Relaxed point defects in Ac3AlO6 (Cmc21)

Each is one defect in a periodic cell, named by the atoms that it adds and removes. Nearby atoms may have rearranged, and its site needn't be the most stable one. Unless it was free, the lattice is the bulk crystal's, which may come from another functional.

One interstitial H atom (Ac18Al6HO36, charge -1), loosely relaxed in r2SCAN:
61
Lattice="-4.8421 6.0898 -5.8011 -4.8421 -6.0898 -5.8011 -9.6842 0 5.8011" pbc="T T T"
Ac -7.806 1.339 -8.977
O -9.705 -0.651 -8.193
O -8.297 -3.093 -7.968
O -12.997 -0.109 -7.669
O -9.808 2.669 -7.695
H -8.029 1.306 -6.593
Ac -14.55 1.303 -6.333
Ac -7.833 -1.197 -6.158
Ac -11.546 -1.293 -6.134
Ac -6.724 4.752 -6.134
Al -9.535 2.23 -5.947
O -4.858 -5.416 -5.295
O -9.872 0.608 -5.168
O -13.122 -2.982 -5.092
O -6.23 -2.945 -5.084
O -10.987 3.099 -5.103
O -8.3 3.164 -4.957
O -9.684 -2.573 -4.764
O -16.066 0.119 -4.758
O -13.015 0.126 -4.776
O -4.849 3.524 -4.758
O -6.344 0.114 -4.728
Ac -14.494 -1.316 -3.429
Ac -4.818 -1.304 -3.443
Ac -9.676 4.766 -3.441
Ac -6.699 -4.751 -3.257
Ac -11.538 1.348 -3.287
Ac -7.802 1.324 -3.209
Al -9.69 -2.349 -3.002
Al -14.494 3.775 -3.016
Al -4.849 3.754 -2.995
O -9.644 -0.684 -2.354
O -8.315 -3.156 -2.185
O -11.091 -3.112 -2.182
O -15.892 3.006 -2.209
O -13.123 2.999 -2.165
O -6.227 2.972 -2.158
O -14.504 -3.529 -1.869
O -15.959 -0.206 -1.901
O -12.953 -0.101 -1.87
O -6.345 -0.099 -1.857
O -3.283 -0.099 -1.862
O -9.677 2.568 -1.863
O -11.237 5.978 -1.863
Ac -14.546 1.294 -0.548
Ac -4.821 1.329 -0.517
Ac -7.71 -1.421 -0.372
Ac -11.506 -1.282 -0.344
Ac -12.672 4.792 -0.323
Al -14.52 -3.727 -0.099
Al -9.689 2.35 -0.102
O -9.717 0.682 0.529
O -13.124 -2.95 0.724
O -11.068 3.146 0.724
O -9.627 -2.557 1.023
O -6.37 0.108 1.029
O -3.306 0.116 1.028
O -12.971 0.151 1.024
Ac -7.829 1.306 2.54
Ac -11.547 1.349 2.566
O -9.661 -0.634 3.392

One interstitial H atom (Ac18Al6HO36, atomic moments summing to 0.7 μB), loosely relaxed in r2SCAN:
61
Lattice="-4.8421 6.0898 -5.8011 -4.8421 -6.0898 -5.8011 -9.6842 0 5.8011" pbc="T T T"
Ac -7.806 1.32 -9.024
O -9.676 -0.665 -8.193
O -12.992 -0.109 -7.666
O -9.725 2.598 -7.676
Ac -14.529 1.318 -6.33
H -7.756 1.458 -6.281
Ac -7.803 -1.327 -6.155
Ac -6.697 4.789 -6.155
Ac -11.544 -1.313 -6.147
Al -9.693 2.348 -5.914
O -4.847 -5.431 -5.303
O -9.753 0.671 -5.276
O -13.125 -2.971 -5.084
O -6.227 -2.971 -5.079
O -11.075 3.136 -5.074
O -8.314 3.143 -5.062
O -9.674 -2.569 -4.774
O -16.06 0.122 -4.765
O -12.991 0.122 -4.769
O -4.843 3.516 -4.771
O -6.363 0.093 -4.749
Ac -14.513 -1.313 -3.442
Ac -4.83 -1.313 -3.424
Ac -9.684 4.79 -3.431
Ac -11.543 1.335 -3.252
Ac -6.714 -4.761 -3.25
Ac -7.82 1.316 -3.239
Al -9.68 -2.341 -3.01
Al -4.842 3.744 -3.006
Al -14.517 3.753 -3.009
O -9.666 -0.658 -2.401
O -11.076 -3.109 -2.184
O -8.295 -3.121 -2.178
O -15.912 2.983 -2.189
O -13.132 2.978 -2.172
O -6.233 2.969 -2.179
O -3.45 2.97 -2.179
O -14.518 -3.514 -1.867
O -16.025 -0.155 -1.883
O -12.979 -0.109 -1.869
O -6.373 -0.104 -1.866
O -3.299 -0.107 -1.872
O -9.674 2.578 -1.872
O -11.216 5.981 -1.867
Ac -14.535 1.307 -0.535
Ac -4.832 1.309 -0.527
Ac -11.537 -1.324 -0.346
Ac -7.812 -1.325 -0.348
Ac -12.652 4.776 -0.34
Al -14.519 -3.746 -0.103
Al -9.678 2.348 -0.109
O -9.685 0.668 0.503
O -13.128 -2.973 0.729
O -11.068 3.125 0.717
O -9.67 -2.568 1.03
O -12.985 0.119 1.026
O -6.376 0.121 1.032
O -3.304 0.112 1.032
Ac -11.545 1.33 2.55
Ac -7.815 1.325 2.554
O -9.68 -0.655 3.403
